Relaxed structures from a DFT study of interstitial O near the interface of amorphous Al2O3 on amorphous InGaZn4O7

They can include metastable forms and reference structures, such as a clean host or a free molecule. Learned potentials proposed many of the starting structures, and made any amorphous part.

A periodic cell (Al104Ga22In22O311Zn88, charge -1, net moment 1 μB), relaxed in HSE06:
547
Lattice="11 11 0 -11 11 0 0 0 25.5228" pbc="T T T"
Zn 3.578 4.396 0.036
Al -7.378 12.345 0.029
Al 3.614 12.352 0.024
Zn 3.559 15.398 0.018
Zn 0.546 1.325 0.154
O -2.433 7.763 0.168
Zn 0.562 12.359 0.175
O -5.471 14.902 0.164
O 5.507 14.878 0.16
O -2.461 18.764 0.161
Al -0.306 4.59 0.328
Al -0.314 15.597 0.317
Zn -0.505 18.913 0.319
Zn 2.249 6.972 0.352
Zn -0.476 7.911 0.42
Zn -5.912 8.638 0.361
Zn 5.093 8.637 0.363
Zn 2.221 17.993 0.383
Ga -4.345 11.505 0.488
Ga 6.637 11.5 0.496
O -3.984 9.737 0.564
O 6.982 9.729 0.571
In -3.419 5.83 0.658
In -3.432 16.832 0.656
O 3.201 8.842 0.767
O -7.796 8.854 0.767
O 2.999 5.615 1.424
O -4.984 7.207 1.413
O 6.011 7.2 1.421
Zn -2.374 13.303 1.409
Zn 8.617 13.296 1.405
O 3.003 16.614 1.415
O -7.035 12.862 1.688
O 3.953 12.861 1.686
O -0.565 1.556 1.813
O -0.559 12.559 1.821
O -3.229 3.985 2.053
O -0.129 4.485 2.111
O 0.869 7.605 2.093
In -3.25 8.457 2.101
In 7.752 8.459 2.097
O -4.122 12.364 2.097
O 6.867 12.364 2.102
O -3.222 14.987 2.057
O -0.127 15.48 2.103
O 0.892 18.6 2.088
In -5.272 14.199 2.257
In 5.718 14.198 2.255
Zn 4.464 6.525 2.379
Zn 4.465 17.523 2.369
Zn 1.365 5.707 2.567
O -2.339 6.592 2.551
Zn -8.629 8.906 2.606
Zn 2.369 8.903 2.605
Zn 1.37 16.7 2.566
O -2.331 17.599 2.551
Zn -0.276 10.902 2.795
Zn 10.722 10.901 2.789
O -1.461 9.366 2.941
O -1.463 20.367 2.941
O -9.317 10.69 3.04
O 1.684 10.685 3.041
Ga -7.941 11.965 3.042
Ga 3.059 11.963 3.046
Zn 0.335 2.797 3.142
Zn 0.34 13.802 3.147
O 4.873 4.875 3.304
O 4.876 15.877 3.304
Zn -0.512 7.698 3.535
Zn -0.508 18.692 3.505
In -2.061 4.826 3.633
O -7.198 7.914 3.616
O 3.795 7.917 3.62
O -4.041 9.582 3.628
O 6.958 9.58 3.629
In -2.056 15.832 3.632
O 2.181 2.454 3.785
O -6.596 11.021 3.841
O 4.404 11.019 3.843
Zn -4.689 11.645 3.849
O 2.183 13.451 3.792
Zn 6.311 11.644 3.853
O 1.96 5.465 4.443
Zn -5.705 8.934 4.438
Zn 5.296 8.934 4.441
O -5.44 13.545 4.353
O 5.549 13.545 4.359
O 1.964 16.46 4.442
In 3.44 3.861 4.628
Ga -2.36 10.007 4.587
Ga 8.641 10.003 4.585
In 3.445 14.859 4.633
O -0.787 3.401 4.676
O -0.785 14.401 4.678
Zn -5.242 5.712 4.836
O -0.727 11.158 4.783
O 10.271 11.159 4.782
Zn -5.241 16.71 4.835
O 0.919 8.376 4.864
O 0.919 19.376 4.854
O -1.039 6.303 5.022
O -1.033 17.303 5.018
Zn 2.607 7.317 5.077
Zn 2.607 18.317 5.07
Zn -9.99 10.319 5.195
Zn 1.012 10.32 5.205
O -3.417 5.014 5.28
O -3.416 16.017 5.276
O -3.329 11.418 5.355
O 7.671 11.414 5.358
O -4.655 7.363 5.561
O 6.342 7.363 5.559
In 0.387 4.829 5.733
Zn -6.746 11.461 5.729
Zn 4.262 11.465 5.73
In 0.391 15.83 5.734
O -2.077 8.622 5.766
O -2.08 19.621 5.77
Ga -2.879 6.859 5.906
Zn -1.58 12.536 5.941
Zn 9.416 12.526 5.948
Ga -2.88 17.858 5.905
O -6.362 15.633 6.082
O 4.642 15.635 6.087
O -5.909 9.737 6.193
O 5.093 9.737 6.198
O -8.598 11.22 6.207
O 2.409 11.223 6.209
In -4.551 14.213 6.181
In 6.448 14.215 6.185
In -0.264 7.932 6.594
In -0.262 18.93 6.582
O 1.796 3.581 6.677
O 1.805 14.584 6.679
O 3.242 7.73 6.849
O 3.239 18.728 6.845
Zn -4.372 10.804 6.912
Zn 6.636 10.797 6.919
Zn 1.513 1.655 7.042
O -5.633 12.454 7.016
O 5.376 12.453 7.022
Zn 1.522 12.661 7.041
O -2.808 13.457 7.143
O 8.189 13.454 7.149
Zn -5.683 8.133 7.237
Zn 5.325 8.131 7.238
O 0.557 6.159 7.419
O 0.558 17.158 7.416
O 0.733 9.469 7.48
Zn -8.249 9.582 7.458
Zn 2.764 9.587 7.456
O 0.724 20.468 7.481
O -0.303 1.463 7.609
O -0.297 12.468 7.602
O -2.267 6.914 7.728
O -2.27 17.904 7.725
Zn 4.687 5.114 7.97
Zn 4.685 16.113 7.978
Zn 2.324 6.786 8.237
O -4.74 15.044 8.183
O 6.259 15.044 8.19
Zn 2.324 17.782 8.236
Ga 1.97 3.832 8.531
O -5.401 6.756 8.54
O 5.599 6.754 8.539
O -4.242 9.649 8.453
O 6.775 9.643 8.46
Ga 1.972 14.835 8.535
Zn -1.292 2.857 8.561
Zn -6.763 12.177 8.581
Zn 4.246 12.18 8.584
Zn -1.287 13.859 8.562
Zn 0.038 10.827 8.652
Zn 0.037 21.82 8.665
Zn -3.688 5.632 8.839
Zn -3.994 13.375 8.807
Zn 7.002 13.374 8.814
Zn -3.686 16.626 8.842
O -7.174 10.296 8.924
O 3.842 10.298 8.922
O -8.446 13.115 8.894
O 2.568 13.122 8.898
Zn -0.749 5.722 8.963
Zn -0.747 16.717 8.963
O 3.115 5.122 9.109
In -2.677 8.521 9.143
In 8.343 8.505 9.149
O 3.117 16.122 9.118
O 0.399 4.013 9.431
O -2.209 4.47 9.351
O 0.397 15.008 9.427
O -2.207 15.468 9.358
O -1.494 10.126 9.703
O 9.504 10.124 9.712
O 2.36 7.737 9.859
O -5.31 12.409 9.926
O 5.691 12.41 9.94
O 2.345 18.738 9.851
Zn -5.305 10.242 10.102
Zn 5.718 10.24 10.105
O -2.435 13.042 10.079
O 8.567 13.045 10.092
O -0.543 7.127 10.274
O -9.839 10.959 10.275
O 1.185 10.957 10.251
O -0.555 18.124 10.269
O -3.461 7.094 10.415
Zn -5.474 7.27 10.406
Zn 5.537 7.272 10.403
O -3.458 18.086 10.417
In -8.163 9.604 10.697
In 2.858 9.608 10.692
Ga -2.432 11.376 10.834
Ga 8.573 11.371 10.834
In -8.862 12.688 10.98
In 2.158 12.684 10.979
Ga -2.572 3.684 11.122
Ga 1.095 7.264 11.07
Ga -2.569 14.677 11.128
Ga 1.087 18.252 11.07
Zn 3.472 5.109 11.234
O -6.244 8.836 11.242
O 4.769 8.84 11.24
O -4.393 14.903 11.346
Zn 3.453 16.11 11.267
Zn 0.407 4.404 11.401
Zn -0.204 9.977 11.406
O -3.819 10.38 11.371
O 7.184 10.39 11.391
Ga -5.597 13.485 11.38
Ga 5.41 13.475 11.406
O 6.61 14.897 11.365
Zn 0.407 15.394 11.408
Zn -0.222 20.947 11.443
O -7.301 14.187 11.475
O 3.71 14.185 11.512
Zn -2.016 6.961 11.732
Zn -2.016 17.935 11.746
O -7.501 11.323 11.786
O 3.495 11.311 11.818
O -1.4 4.944 11.853
O 4.948 6.141 11.949
O -1.395 15.925 11.88
O -6.054 6.141 11.958
O 1.204 8.812 12.049
O 1.712 5.773 12.058
O 0.742 13.638 12.142
O 1.697 16.767 12.059
O 1.205 19.792 12.054
O 0.723 2.655 12.157
O -1.197 11.427 12.171
O 9.79 11.425 12.191
O -1.571 19.647 12.643
O -1.592 8.649 12.661
Zn -4.531 5.295 12.795
Zn -4.522 16.296 12.78
O -2.535 2.651 12.906
O -2.56 13.596 12.864
Zn -6.269 7.851 12.99
Zn 4.746 7.852 12.983
Zn -3.256 9.584 13.037
Zn 7.78 9.592 13.049
Ga -0.814 1.977 13.13
O -5.372 12.647 13.115
O 5.64 12.626 13.135
Ga -0.809 12.979 13.132
Al 4.128 11.54 13.419
Al -6.873 11.553 13.386
O -3.006 6.24 13.625
O -2.994 17.232 13.6
Zn 0.025 8.579 13.701
Zn 0.02 19.538 13.748
Zn -1.333 5.306 13.811
O 3.023 7.542 13.888
Zn -1.289 16.317 13.868
O 3.012 18.542 13.914
Al 2.023 6.082 14.044
O -4.66 8.332 14.11
O 6.339 8.324 14.113
Ga -3.886 13.413 14.108
Ga 7.115 13.412 14.128
Zn 1.561 13.682 14.136
Zn -6.686 14.258 14.082
Zn 4.294 14.275 14.098
Al 2.001 17.103 14.144
Zn 1.562 2.708 14.159
O 2.742 4.445 14.242
O -7.82 12.675 14.244
O 0.246 6.678 14.257
O -6.739 10.014 14.289
O 4.231 9.996 14.345
O 3.19 12.676 14.267
O -0.477 14.65 14.323
O -4.81 15.064 14.343
O 2.691 15.446 14.278
O 0.244 17.657 14.344
O -0.435 3.78 14.401
O 0.201 12.216 14.42
O 6.173 15.059 14.35
O 0.162 1.308 14.47
O -3.792 10.648 14.612
O 7.217 10.637 14.626
O -9.717 9.729 14.717
Al -8.128 8.987 14.904
O 1.243 9.62 14.852
Al -3.444 7.318 14.986
Al 2.864 8.927 14.954
Al -3.412 18.321 14.954
Al -5.214 9.766 15.264
Al 5.794 9.763 15.263
Al -10.625 11.011 15.553
Al 0.366 10.987 15.573
O -1.939 18.902 15.725
O -3.207 12.892 15.762
O 7.801 12.879 15.774
O -1.968 7.812 15.857
O 4.378 5.692 16.023
O 1.861 6.028 16.01
O -1.293 10.413 15.968
O 9.731 10.434 15.96
Al -2.876 11.185 15.985
Al 8.146 11.168 15.999
O 4.322 16.656 16.029
Al -0.225 3.774 16.119
Al 0.218 6.71 16.079
Al -0.306 14.673 16.051
Al -5.086 15.767 16.063
Al 5.89 15.77 16.069
O 1.829 17.027 16.113
Al 2.986 4.434 16.155
O -4.24 6.384 16.217
O -6.418 14.233 16.158
O 4.573 14.227 16.17
Al 2.934 15.405 16.182
O -4.104 17.356 16.246
O 1.51 3.271 16.271
O 1.455 14.244 16.269
Al 0.142 17.674 16.258
O -1.029 16.296 16.369
O -7.684 8.559 16.536
O -0.863 5.423 16.616
O 3.18 8.421 16.599
O -5.672 11.157 16.565
O 5.317 11.16 16.567
O -4.577 8.919 16.703
O 6.347 8.893 16.706
O 0.561 19.484 16.779
Al -1.217 19.927 16.946
O -3.589 4.16 16.976
Al -1.282 8.955 16.976
O -10.033 11.546 17.035
O -3.635 15.132 17.006
O 0.327 8.196 17.08
O 0.913 11.523 17.072
Al -6.165 12.776 17.119
Al 4.832 12.775 17.128
O -1.154 13.789 17.248
O -1.15 2.889 17.254
Al 3.495 6.499 17.398
Al 3.503 17.423 17.435
Al 1.634 2.008 17.539
Al -3.055 13.517 17.545
Al 7.965 13.519 17.528
Al -2.501 16.407 17.482
Al -2.414 5.337 17.565
Al 1.597 12.995 17.551
O 7.73 11.015 17.734
O -3.262 11.056 17.737
Al -4.577 7.449 17.778
Al 6.404 7.472 17.811
Al 1.92 8.661 17.839
Al 2.084 19.757 17.761
O 3.078 4.73 17.938
O -0.6 18.234 17.928
Al -4.911 10.249 17.983
Al 6.087 10.256 17.983
O -7.704 12.546 17.969
O 3.273 12.537 17.956
O 3.073 15.689 17.971
O -4.85 13.319 18.22
O 6.166 13.35 18.205
O -5.969 6.542 18.436
O 5.002 6.576 18.435
O -3.213 6.582 18.548
O 2.405 7.197 18.625
O -3.27 17.591 18.593
O 2.451 18.265 18.581
O -1.43 20.507 18.629
O -1.529 9.445 18.671
O 1.094 2.946 18.931
O 2.223 10.036 18.853
O -8.779 10.064 18.871
O 1.082 13.939 18.946
O -1.83 15.597 19.037
Al -0.8 3.06 19.115
O -1.821 4.571 19.122
O -5.01 8.812 19.067
O 5.97 8.833 19.081
O -2.236 12.926 19.134
O 8.797 12.886 19.089
Al -0.819 14.09 19.094
Al -2.061 11.162 19.246
O -5.913 11.119 19.342
Al 8.985 11.115 19.272
O 5.095 11.15 19.332
Al 3.335 11.343 19.261
Al -7.675 11.361 19.288
Al 2.51 4.189 19.489
Al 2.507 15.167 19.53
Al -0.816 19.124 19.545
Al -5.272 14.095 19.724
Al 5.749 14.095 19.724
O -4.541 4.689 20.062
O 1.14 5.298 20.076
Al -5.796 5.932 20.081
Al 5.191 5.934 20.068
Al -1.005 8.522 20.066
O -7.066 14.105 20.117
O 3.955 14.096 20.126
O -4.562 15.683 20.051
O 1.15 16.325 20.054
Al -2.818 16.616 20.143
Al -2.82 5.629 20.153
O 0.721 8.42 20.15
O 0.775 19.384 20.173
Al 2.029 6.962 20.335
O -0.327 11.27 20.263
O 10.685 11.308 20.277
Al 2.066 17.989 20.311
Al -9.886 10.141 20.442
Al 1.178 10.152 20.428
O -1.69 7.018 20.462
O -1.654 17.971 20.451
O 3.572 5.579 20.636
Al -5.93 8.645 20.569
Al 5.036 8.644 20.567
O -3.241 10.812 20.562
O 7.766 10.8 20.561
O 3.582 16.579 20.628
O -8.573 11.435 20.805
O 2.445 11.425 20.792
Al -4.891 11.349 20.866
Al 6.126 11.338 20.873
O -0.486 14.068 20.938
O -0.469 3.044 20.956
O -7.646 8.32 20.974
O 3.307 8.334 20.975
O -5.119 7.154 21.188
O 5.845 7.16 21.18
O -5.102 13.069 21.152
O 5.928 13.068 21.15
Al 0.576 4.368 21.429
Al 0.549 15.411 21.407
Al -0.251 1.445 21.683
O -1.478 9.2 21.65
O -5.677 9.982 21.668
O 5.286 9.988 21.654
Al -0.258 12.463 21.654
O -1.43 20.194 21.681
Al -6.746 13.633 21.854
Al 4.297 13.618 21.852
O -2.615 5.548 22.023
O 2.162 14.791 22.014
O -2.65 16.592 22.003
O 2.19 3.766 22.05
O 1.839 6.638 22.138
O 1.854 17.647 22.128
Al -1.934 18.43 22.116
Al -1.969 7.297 22.19
Al -2.585 10.507 22.23
Al 8.439 10.461 22.213
O -10.028 10.081 22.366
O 0.951 10.08 22.36
Al 3.289 5.338 22.505
O -1.758 12.144 22.521
O 9.24 12.132 22.531
Al 3.279 16.338 22.494
Al -8.651 11.322 22.581
Al 2.347 11.328 22.578
Al -8.007 8.064 22.74
Al 2.986 8.067 22.744
O -7.038 12.148 22.778
O 3.961 12.149 22.773
O -6.285 15.082 22.823
O 4.714 15.074 22.821
O 1.068 12.632 22.914
O 1.069 1.626 22.952
O -0.208 4.821 22.968
O -3.358 7.925 23.017
O 7.634 7.96 22.984
O -4.153 11.341 22.996
O 6.83 11.322 22.978
O -0.221 15.844 22.954
Al -5.015 7.211 23.083
Al 5.992 7.22 23.061
O -6.773 6.817 23.154
O 4.221 6.827 23.155
Al -2.041 4.579 23.339
O -0.557 7.497 23.264
Al -2.059 15.657 23.324
O -0.566 18.494 23.297
Al -0.404 20.32 23.312
Al -0.382 9.312 23.361
Al -5.926 10.567 23.383
Al 5.071 10.563 23.377
O -3.437 14.407 23.395
O 7.559 14.376 23.4
O -7.726 9.841 23.478
O 3.257 9.849 23.48
Al 7.897 12.646 23.538
Al -3.094 12.688 23.538
Al 0.825 6.36 23.649
Al 0.826 17.37 23.639
Al 1.637 14.281 23.744
Al 1.652 3.272 23.774
O -2.033 9.953 23.891
O 8.951 9.974 23.924
Al -4.951 15.23 23.995
Al 6.045 15.211 24.003
O 2.286 5.098 24.089
O -5.234 8.866 24.087
O 5.751 8.868 24.08
O 2.277 16.088 24.071
O -4.456 5.871 24.215
O 1.944 7.869 24.211
O -4.457 16.89 24.206
O 1.958 18.863 24.215
Al -3.295 8.893 24.548
Al 7.69 8.9 24.533
O -7.978 13.742 24.764
O 2.996 13.737 24.752
Al -8.88 9.57 24.98
Al 2.121 9.573 24.991
O 0.301 20.548 25.047
O 0.399 3.169 25.098
O -1.919 4.744 25.12
O 0.301 9.535 25.072
O -5.946 11.412 25.079
O 5.043 11.415 25.074
O 0.382 14.175 25.074
O -1.926 15.771 25.114
O -2.98 12.491 25.262
O 8 12.481 25.267
O 0.349 6.159 25.417
O 0.355 17.159 25.415
O -8.821 11.32 25.485
O 2.17 11.322 25.49
